Relaxed crystal structures

KAs4O6(N3) (P6/mmm), relaxed in HSE06:
{"group": "P6/mmm", "cell": {"a": 5.235, "c": 9.911}, "sites": [["K", "1a", 0, 0, 0], ["As", "4h", "1/3", "2/3", 0.2703], ["O", "6i", 0.5, 0, 0.1734], ["N", "1b", 0, 0, 0.5], ["N", "2e", 0, 0, 0.382]]}
